Relaxed crystal structures

BiWSbO6 (C2), relaxed in r2SCAN+rVV10:
{"group": "C2", "cell": {"a": 16.498, "b": 5.466, "c": 5.425, "beta": 90.57}, "sites": [["Bi", "4c", 0.1704, 0, 0.0255], ["W", "2a", 0, 0.5495, 0], ["W", "2b", 0, 0.0526, 0.5], ["Sb", "4c", 0.1754, 0.4915, 0.4645], ["O", "4c", 0.0198, 0.3379, 0.7551], ["O", "4c", 0.0196, 0.8425, 0.7491], ["O", "4c", 0.1087, 0.1239, 0.4251], ["O", "4c", 0.1087, 0.615, 0.0821], ["O", "4c", 0.2422, 0.3067, 0.2169], ["O", "4c", 0.2473, 0.7971, 0.2913]]}

KBaBiWO6 (F-43m), relaxed in r2SCAN+rVV10:
{"group": "F-43m", "cell": {"a": 8.469}, "sites": [["K", "4a", 0, 0, 0], ["Ba", "4b", 0.5, 0.5, 0.5], ["Bi", "4c", 0.25, 0.25, 0.25], ["W", "4d", 0.75, 0.75, 0.75], ["O", "24g", 0.5234, 0.25, 0.25]]}

Bi3WO7 (C2), relaxed in r2SCAN+rVV10:
{"group": "C2", "cell": {"a": 7.719, "b": 10.993, "c": 7.579, "beta": 90.9}, "sites": [["Bi", "4c", 0.0446, 0, 0.2486], ["Bi", "4c", 0.2367, 0.258, 0.0144], ["Bi", "4c", 0.237, 0.7399, 0.492], ["W", "4c", 0.0057, 0.4896, 0.251], ["O", "2a", 0, 0.148, 0], ["O", "2a", 0, 0.4255, 0], ["O", "2a", 0, 0.8868, 0], ["O", "2b", 0, 0.1563, 0.5], ["O", "2b", 0, 0.5216, 0.5], ["O", "2b", 0, 0.877, 0.5], ["O", "4c", 0.1621, 0.6106, 0.2018], ["O", "4c", 0.1642, 0.3533, 0.2875], ["O", "4c", 0.1998, 0.6056, 0.7814], ["O", "4c", 0.2063, 0.3742, 0.7218]]}

BiWO4 (Cmcm), relaxed in r2SCAN+rVV10:
{"group": "Cmcm", "cell": {"a": 3.856, "b": 15.072, "c": 5.563}, "sites": [["Bi", "4c", 0, 0.3104, 0.25], ["W", "4c", 0, 0.0839, 0.25], ["O", "4a", 0, 0, 0], ["O", "4c", 0, 0.5888, 0.25], ["O", "8f", 0, 0.1878, 0.0158]]}
